Relaxed structures from a DFT study of ZrCl4 adsorbed on amorphous SiO2 with 4.1 Si-CH3 per nm²

They can include metastable forms and reference structures, such as a clean host or a free molecule. Learned potentials proposed many of the starting structures, and made any amorphous part.

A slab (C6Cl4H24O54Si29Zr), relaxed in r2SCAN+rVV10 with the first 34 atoms held:
118
Lattice="12.0481 0 0 -0.1842 12.0409 0 0 0 32" pbc="T T F"
H 6.495 8.504 5
H 1.397 2.37 5.221
H 5.891 4.253 5.189
H 11.44 11.547 5.236
O 0.269 11.591 5.618
O 0.771 2.226 5.933
O 8.161 3.645 6.092
H 10.633 4.226 6.212
Si 6.606 3.958 6.436
Si 6.571 8.685 6.449
Si 0.771 0.764 6.654
O 7.192 10.182 6.744
H 2.94 4.14 6.884
Si 9.444 3.98 7.027
O 5.941 2.668 7.147
O 7.549 7.546 7.092
O 5.076 8.57 7.086
O 2.237 0.405 7.21
O 6.488 5.182 7.481
O 9.145 0.083 7.704
O 11.695 0.874 7.784
O 9.067 5.368 7.81
O 3.884 10.753 7.875
O 9.703 2.679 7.951
Si 7.654 6.183 7.968
Si 7.948 10.878 8
Si 3.326 0.06 8.346
Si 10.2 1.178 8.301
Si 4.285 9.267 8.312
O 8.806 9.659 8.647
O 2.967 8.441 8.835
O 6.863 11.426 9.101
O 5.329 9.28 9.562
O 2.308 11.819 9.685
Si 2.981 4.307 8.333
O 2.974 5.902 8.469
O 4.469 1.164 8.66
Si 5.35 2.523 8.666
O 4.347 3.741 8.983
O 1.752 3.65 9.168
O 7.336 6.454 9.53
Si 2.847 7.029 9.589
O 6.501 2.639 9.818
O 10.321 1.084 9.903
Si 9.234 9.484 10.204
O 1.425 6.832 10.346
O 10.721 10.027 10.457
O 11.696 3.264 10.608
O 4.155 7.012 10.566
Si 1.266 3.36 10.691
O 9.046 7.974 10.717
Si 7.098 11.441 10.712
O 9.001 3.128 10.836
Si 4.992 8.374 10.899
Si 10.425 2.321 10.952
Si 7.548 2.409 11.04
Si 7.715 7.078 10.972
Si 2.013 0.353 11.111
O 7.874 0.836 11.069
O 8.222 10.366 11.091
O 1.984 1.979 11.199
O 0.329 11.893 11.344
O 6.427 7.955 11.512
O 1.653 4.614 11.681
Si 1.18 6.177 11.818
O 3.943 9.236 11.801
Si 11.472 10.631 11.754
O 5.888 11.154 11.76
O 8.076 5.985 12.079
O 0.429 9.431 12.188
O 2.809 11.685 12.206
O 10.713 1.746 12.419
O 7.024 2.716 12.55
O 11.738 6.234 12.458
O 1.971 7.238 12.796
Si 3.382 10.325 12.833
O 10.429 11.182 12.877
H 10.43 4.284 13.178
H 8.945 3.418 13.33
Si 1.174 8.566 13.331
Si 6.031 11.156 13.417
Si 10.285 0.635 13.525
Si 8.591 5.821 13.636
H 8.309 10.244 13.691
O 8.702 0.914 13.799
C 9.511 4.226 13.76
H 7.048 9.017 13.8
O 6.167 0.637 13.911
Si 7.312 1.782 13.897
O 2.305 9.623 13.882
O 4.555 10.598 13.926
Si 11.334 6.672 14.022
O 9.741 6.954 14
C 7.314 10.038 14.079
O 0.053 8.093 14.373
H 6.33 5.39 14.489
H 6.778 7.073 14.688
H 9.773 3.975 14.787
C 7.155 6.052 14.757
H 0.253 0.755 14.914
H -0.038 4.437 14.911
C 11.225 0.827 15.08
H 7.33 10.098 15.17
C -0.048 5.469 15.255
Cl 4.247 7.835 15.429
H 11.016 1.792 15.546
C 7.116 2.687 15.477
H 6.111 3.108 15.529
H 0.979 5.761 15.487
Cl 2.769 0.215 15.591
H 7.832 3.478 15.671
H 10.955 0.045 15.794
H 7.414 5.877 15.802
Zr 3.479 10.052 15.989
H 11.438 5.515 16.191
H 7.193 1.945 16.277
Cl 5.324 10.712 17.282
Cl 1.767 9.347 17.42

A slab (C6Cl4H24O54Si29Zr), relaxed in r2SCAN+rVV10 with the first 34 atoms held:
118
Lattice="12.0481 0 0 -0.1842 12.0409 0 0 0 32" pbc="T T F"
H 6.495 8.504 5
H 1.397 2.37 5.221
H 5.891 4.253 5.189
H 11.44 11.547 5.236
O 0.269 11.591 5.618
O 0.771 2.226 5.933
O 8.161 3.645 6.092
H 10.633 4.226 6.212
Si 6.606 3.958 6.436
Si 6.571 8.685 6.449
Si 0.771 0.764 6.654
O 7.192 10.182 6.744
H 2.94 4.14 6.884
Si 9.444 3.98 7.027
O 5.941 2.668 7.147
O 7.549 7.546 7.092
O 5.076 8.57 7.086
O 2.237 0.405 7.21
O 6.488 5.182 7.481
O 9.145 0.083 7.704
O 11.695 0.874 7.784
O 9.067 5.368 7.81
O 3.884 10.753 7.875
O 9.703 2.679 7.951
Si 7.654 6.183 7.968
Si 7.948 10.878 8
Si 3.326 0.06 8.346
Si 10.2 1.178 8.301
Si 4.285 9.267 8.312
O 8.806 9.659 8.647
O 2.967 8.441 8.835
O 6.863 11.426 9.101
O 5.329 9.28 9.562
O 2.308 11.819 9.685
Si 3 4.309 8.337
O 3.03 5.902 8.497
O 4.477 1.156 8.656
Si 5.358 2.513 8.668
O 4.361 3.731 8.988
O 1.765 3.65 9.16
O 7.33 6.44 9.527
Si 2.847 7.036 9.602
O 6.508 2.614 9.826
O 10.347 1.097 9.897
Si 9.21 9.475 10.208
O 1.411 6.813 10.322
O 10.684 10.034 10.461
O 11.699 3.287 10.589
O 4.119 7.071 10.625
Si 1.272 3.35 10.678
O 9.05 7.959 10.707
Si 7.122 11.479 10.707
O 9.015 3.155 10.828
Si 10.439 2.338 10.935
Si 5.01 8.403 10.929
O 7.993 0.844 11.009
Si 7.583 2.397 11.024
Si 7.723 7.061 10.961
Si 1.991 0.328 11.112
O 8.163 10.328 11.096
O 1.955 1.955 11.179
O 0.301 11.873 11.316
O 6.447 7.939 11.502
O 1.658 4.598 11.671
Si 1.168 6.154 11.795
Si 11.465 10.607 11.751
O 5.908 11.371 11.785
O 4.134 9.305 11.949
O 8.08 5.966 12.066
O 0.39 9.39 12.183
O 2.733 11.623 12.215
O 10.722 1.757 12.402
O 11.72 6.214 12.426
O 7.051 2.645 12.548
O 1.962 7.199 12.774
Si 3.369 10.332 12.939
O 10.437 11.174 12.885
H 10.412 4.332 13.08
H 8.968 3.42 13.269
Si 1.181 8.541 13.316
Si 6.009 11.221 13.423
Si 10.334 0.636 13.508
Si 8.587 5.818 13.623
H 6.97 9.027 13.551
C 9.525 4.23 13.706
H 8.242 10.232 13.681
O 8.742 0.882 13.799
Si 7.416 1.82 13.933
O 2.323 9.53 13.863
Cl 3.65 2.22 14.012
Si 11.335 6.645 13.997
O 9.739 6.94 13.997
C 7.227 9.991 13.991
O 4.487 10.902 13.979
O 6.245 0.67 14.122
H 6.298 5.418 14.423
O 0.061 8.049 14.363
H 6.78 7.099 14.633
H 9.849 3.954 14.706
C 7.125 6.066 14.718
H 0.335 0.883 14.809
H 0.02 4.398 14.801
C 11.314 0.875 15.033
H 7.184 9.917 15.078
C -0.061 5.406 15.206
H 11.067 1.823 15.514
C 7.298 2.781 15.486
H 6.338 3.299 15.543
H 0.94 5.723 15.508
Zr 4.399 0.688 15.712
H 8.079 3.514 15.651
H 11.136 0.074 15.753
H 7.351 5.884 15.77
H 11.379 5.365 16.112
Cl 2.237 11.596 16.224
H 7.335 2.063 16.311
Cl 5.852 11.43 16.908
Cl 4.311 2.335 17.387

A slab (C6Cl4H24O54Si29Zr), relaxed in r2SCAN+rVV10 with the first 34 atoms held:
118
Lattice="12.0481 0 0 -0.1842 12.0409 0 0 0 32" pbc="T T F"
H 6.495 8.504 5
H 1.397 2.37 5.221
H 5.891 4.253 5.189
H 11.44 11.547 5.236
O 0.269 11.591 5.618
O 0.771 2.226 5.933
O 8.161 3.645 6.092
H 10.633 4.226 6.212
Si 6.606 3.958 6.436
Si 6.571 8.685 6.449
Si 0.771 0.764 6.654
O 7.192 10.182 6.744
H 2.94 4.14 6.884
Si 9.444 3.98 7.027
O 5.941 2.668 7.147
O 7.549 7.546 7.092
O 5.076 8.57 7.086
O 2.237 0.405 7.21
O 6.488 5.182 7.481
O 9.145 0.083 7.704
O 11.695 0.874 7.784
O 9.067 5.368 7.81
O 3.884 10.753 7.875
O 9.703 2.679 7.951
Si 7.654 6.183 7.968
Si 7.948 10.878 8
Si 3.326 0.06 8.346
Si 10.2 1.178 8.301
Si 4.285 9.267 8.312
O 8.806 9.659 8.647
O 2.967 8.441 8.835
O 6.863 11.426 9.101
O 5.329 9.28 9.562
O 2.308 11.819 9.685
Si 2.998 4.307 8.335
O 2.995 5.901 8.479
O 4.469 1.164 8.658
Si 5.356 2.517 8.666
O 4.366 3.744 8.986
O 1.779 3.634 9.17
O 7.332 6.454 9.528
Si 2.851 7.031 9.595
O 6.513 2.62 9.814
O 10.337 1.087 9.9
Si 9.222 9.485 10.204
O 1.423 6.814 10.337
O 10.702 10.047 10.436
O 11.709 3.276 10.581
O 4.147 7.032 10.586
Si 1.281 3.342 10.687
O 9.046 7.973 10.715
Si 7.106 11.458 10.712
O 9.017 3.146 10.813
Si 10.44 2.338 10.927
Si 4.986 8.398 10.918
Si 7.574 2.406 11.023
Si 7.708 7.086 10.964
Si 2.025 0.321 11.13
O 7.934 0.84 11.058
O 8.2 10.353 11.093
O 1.974 1.955 11.21
O 0.337 11.859 11.356
O 6.428 7.958 11.513
O 1.658 4.595 11.684
Si 11.46 10.608 11.745
Si 1.174 6.157 11.806
O 5.887 11.24 11.751
O 3.985 9.256 11.855
O 8.07 5.99 12.072
O 0.342 9.362 12.189
O 2.791 11.665 12.247
O 10.732 1.771 12.398
O 11.723 6.209 12.438
O 7.057 2.717 12.535
O 1.958 7.203 12.796
Si 3.385 10.312 12.933
O 10.413 11.189 12.859
H 10.407 4.323 13.143
H 8.939 3.439 13.285
Si 1.168 8.551 13.322
Si 5.994 11.202 13.413
Si 10.319 0.65 13.49
Si 8.579 5.836 13.624
C 9.496 4.239 13.737
H 7.089 9.076 13.706
H 8.308 10.338 13.711
O 8.762 0.961 13.847
Si 7.358 1.812 13.896
O 2.273 9.58 13.861
O 6.213 0.68 13.953
Si 11.332 6.649 14.002
O 9.738 6.951 14.005
C 7.306 10.089 14.048
O 4.56 10.68 13.952
O 0.064 8.045 14.384
H 6.304 5.426 14.451
Cl 2.965 2.524 14.573
H 6.755 7.121 14.612
H 0.374 0.696 14.681
C 7.119 6.098 14.724
H 9.775 3.962 14.751
H -0.025 4.391 14.824
C 11.379 0.836 14.98
H 7.283 10.095 15.14
C -0.071 5.406 15.217
H 11.272 1.829 15.419
C 7.163 2.764 15.454
H 6.16 3.193 15.491
H 0.942 5.705 15.495
H 7.881 3.557 15.63
H 11.148 0.092 15.744
H 7.358 5.945 15.778
H 11.383 5.391 16.134
H 7.235 2.047 16.276
Zr 2.714 1.665 16.721
Cl 2.197 11.412 16.695
Cl 0.934 2.732 17.78
Cl 4.615 2.12 17.98

A slab (C6Cl4H24O54Si29Zr), relaxed in r2SCAN+rVV10 with the first 34 atoms held:
118
Lattice="12.0481 0 0 -0.1842 12.0409 0 0 0 32" pbc="T T F"
H 6.495 8.504 5
H 1.397 2.37 5.221
H 5.891 4.253 5.189
H 11.44 11.547 5.236
O 0.269 11.591 5.618
O 0.771 2.226 5.933
O 8.161 3.645 6.092
H 10.633 4.226 6.212
Si 6.606 3.958 6.436
Si 6.571 8.685 6.449
Si 0.771 0.764 6.654
O 7.192 10.182 6.744
H 2.94 4.14 6.884
Si 9.444 3.98 7.027
O 5.941 2.668 7.147
O 7.549 7.546 7.092
O 5.076 8.57 7.086
O 2.237 0.405 7.21
O 6.488 5.182 7.481
O 9.145 0.083 7.704
O 11.695 0.874 7.784
O 9.067 5.368 7.81
O 3.884 10.753 7.875
O 9.703 2.679 7.951
Si 7.654 6.183 7.968
Si 7.948 10.878 8
Si 3.326 0.06 8.346
Si 10.2 1.178 8.301
Si 4.285 9.267 8.312
O 8.806 9.659 8.647
O 2.967 8.441 8.835
O 6.863 11.426 9.101
O 5.329 9.28 9.562
O 2.308 11.819 9.685
Si 2.943 4.285 8.35
O 2.985 5.88 8.507
Si 5.339 2.519 8.644
O 4.479 1.148 8.66
O 4.302 3.697 9.002
O 1.693 3.624 9.179
O 7.343 6.463 9.528
Si 2.862 7.032 9.605
O 6.568 2.663 9.686
O 10.268 1.06 9.905
Si 9.24 9.507 10.208
O 1.446 6.803 10.361
O 10.766 9.94 10.443
O 4.154 7.056 10.597
Si 1.248 3.297 10.713
O 9.012 8.014 10.75
Si 7.126 11.517 10.709
O 11.685 3.122 10.776
O 8.999 3.142 10.909
Si 5 8.418 10.932
Si 10.353 2.224 11.033
Si 7.497 2.506 11.002
Si 7.704 7.085 10.975
Si 2.024 0.301 11.12
O 7.801 0.936 11.144
O 8.312 10.498 11.077
O 2.002 1.931 11.21
O 0.326 11.843 11.284
O 6.436 7.97 11.523
O 1.67 4.552 11.682
Si 11.619 10.475 11.695
O 5.905 11.211 11.724
Si 1.205 6.117 11.815
O 4.039 9.271 11.913
O 0.631 9.302 12.026
O 8.054 5.97 12.066
O 6.704 3.037 12.307
O 2.764 11.649 12.253
O 11.745 6.174 12.406
O 10.449 1.528 12.481
H 3.742 2.297 12.726
O 2.025 7.11 12.835
Si 3.432 10.344 12.969
O 10.729 10.962 12.974
H 10.219 4.103 13.257
Si 1.281 8.507 13.291
Si 6.05 11.331 13.379
Si 10.919 0.447 13.594
H 1.217 1.264 13.648
Si 6.013 2.396 13.645
C 4.204 2.687 13.631
H 8.687 3.313 13.575
Si 8.532 5.806 13.632
H 3.989 3.757 13.675
H 7.014 9.181 13.717
H 8.315 10.364 13.683
O 6.446 0.843 13.761
C 9.311 4.148 13.863
O 2.36 9.542 13.9
O 4.586 10.884 13.94
Si 11.338 6.649 13.952
O 9.741 6.889 13.954
C 7.306 10.181 14.042
O 0.059 8.077 14.256
C 0.478 0.915 14.369
H 3.728 2.206 14.489
H 6.215 5.664 14.492
C 7.114 6.228 14.741
H 6.878 7.291 14.662
H 0.902 0.071 14.917
H 9.597 4.007 14.906
H 11.865 4.407 14.893
O 6.641 3.096 14.993
Cl 9.529 0.512 15.104
H 0.306 1.721 15.086
H 7.311 10.207 15.133
C -0.066 5.445 15.198
H 0.998 5.637 15.355
H 7.367 6.037 15.788
H 11.481 5.574 16.16
Zr 6.851 2.993 16.885
Cl 6.584 0.751 17.488
Cl 8.923 3.852 17.598
Cl 5.102 4.243 17.809
